Relaxed surfaces of CaAuGe (Pnma)

Miller indices refer to the conventional cell with roughly a = 21.5 Å, b = 4.5 Å, c = 7.7 Å. A slab's termination, or an adsorbate's site, needn't be the most stable one. Unless it was free, the lattice is the bulk crystal's, which may come from another functional.

A (100) slab (12 Au, 12 Ca and 12 Ge atoms), relaxed in r2SCAN:
36
Lattice="4.5158 0 0 0 7.7507 0 0 0 36.6662" pbc="T T F"
Ca 3.387 5.583 7.757
Ge 1.129 7.096 8.91
Au 3.387 0.619 9.147
Au 1.129 4.526 9.542
Ge 3.387 3.189 9.765
Ca 1.129 1.638 11.018
Ca 3.387 6.127 11.157
Ge 3.387 3.221 12.444
Au 1.129 4.539 12.692
Au 3.387 0.679 13.167
Ge 1.129 7.109 13.402
Ca 1.129 2.263 14.709
Ca 3.387 5.474 14.738
Ge 1.129 7.08 16.083
Au 3.387 0.643 16.29
Ge 3.387 3.172 16.855
Au 1.129 4.517 16.87
Ca 1.129 1.676 18.349
Ca 3.387 6.075 18.317
Au 3.387 3.234 19.796
Ge 1.129 4.578 19.811
Au 1.129 7.108 20.376
Ge 3.387 0.671 20.583
Ca 1.129 2.277 21.928
Ca 3.387 5.488 21.957
Ge 3.387 0.642 23.265
Au 1.129 7.072 23.499
Au 3.387 3.212 23.974
Ge 1.129 4.529 24.222
Ca 1.129 1.624 25.509
Ca 3.387 6.112 25.648
Ge 1.129 4.561 26.901
Au 3.387 3.225 27.124
Au 1.129 7.131 27.519
Ge 3.387 0.655 27.756
Ca 1.129 2.168 28.909

A (201) slab (24 Au, 24 Ca and 24 Ge atoms), relaxed in r2SCAN with the first 33 atoms held:
72
Lattice="4.5158 0 0 0 26.595 0 0 0 29.337" pbc="T T F"
Ca 3.387 8.068 11.762
Au 1.129 23.154 11.763
Ge 3.387 15.689 12.34
Ca 1.129 26.209 12.348
Au 3.387 11.062 12.474
Au 3.387 1.792 12.744
Ge 3.387 23.963 12.843
Ca 1.129 13.288 12.872
Ca 3.387 4.783 13.41
Ge 1.129 20.703 13.44
Au 1.129 16.279 13.538
Au 1.129 7.008 13.808
Ge 1.129 2.382 13.942
Ca 3.387 18.456 13.934
Ca 1.129 10.003 14.521
Au 3.387 21.512 14.52
Au 3.387 25.873 14.584
Ge 3.387 12.099 14.842
Ca 1.129 23.595 14.931
Ge 3.387 7.605 14.994
Ge 1.129 0.21 15.529
Ca 3.387 15.152 15.504
Au 1.129 4.46 15.6
Ca 3.387 2.237 16.037
Au 1.129 12.863 15.954
Ge 1.129 17.183 16.038
Ge 3.387 5.406 16.542
Ca 1.129 20.351 16.543
Au 3.387 9.725 16.626
Au 3.387 18.128 16.981
Ca 1.129 7.436 17.077
Ge 3.387 22.378 17.051
Ge 1.129 14.984 17.586
Au 1.129 2.67 7.786
Ca 1.129 5.615 8.193
Ge 3.387 3.09 8.636
Ge 3.387 7.562 8.672
Ca 3.387 10.691 9.22
Au 1.129 0.052 9.479
Au 1.129 8.386 9.614
Ge 1.129 12.657 9.773
Ca 3.387 24.449 9.856
Ge 3.387 0.935 10.169
Au 3.387 5.186 10.307
Ca 1.129 15.856 10.283
Au 3.387 13.607 10.646
Ca 1.129 2.974 10.827
Ge 3.387 17.829 10.814
Ge 1.129 10.493 11.295
Ge 1.129 6.003 11.387
Ca 3.387 21.015 11.383
Au 1.129 18.752 11.696
Ca 3.387 25.531 17.593
Ge 1.129 10.472 17.902
Au 1.129 1.127 17.996
Ca 3.387 12.538 17.994
Au 1.129 23.335 18.052
Au 3.387 15.585 18.544
Ca 1.129 4.097 18.56
Ge 3.387 20.167 18.737
Au 3.387 6.219 19.059
Ca 1.129 17.71 19.128
Ge 3.387 1.886 19.191
Ca 3.387 9.059 19.641
Au 1.129 20.713 19.622
Ge 1.129 24.99 20.074
Ca 3.387 22.924 20.231
Ge 1.129 6.852 20.276
Au 3.387 26.135 20.446
Au 3.387 3.825 20.934
Ca 1.129 1.52 21.2
Ge 1.129 4.792 21.6
